Relaxed crystal structures

Cs2LiGaP2 (Ibam), relaxed in r2SCAN+rVV10:
{"group": "Ibam", "cell": {"a": 6.286, "b": 16.334, "c": 6.238}, "sites": [["Cs", "8j", 0.2289, 0.1733, 0], ["Li", "4a", 0, 0, 0.25], ["Ga", "4b", 0.5, 0, 0.25], ["P", "8j", 0.2194, 0.4222, 0]]}
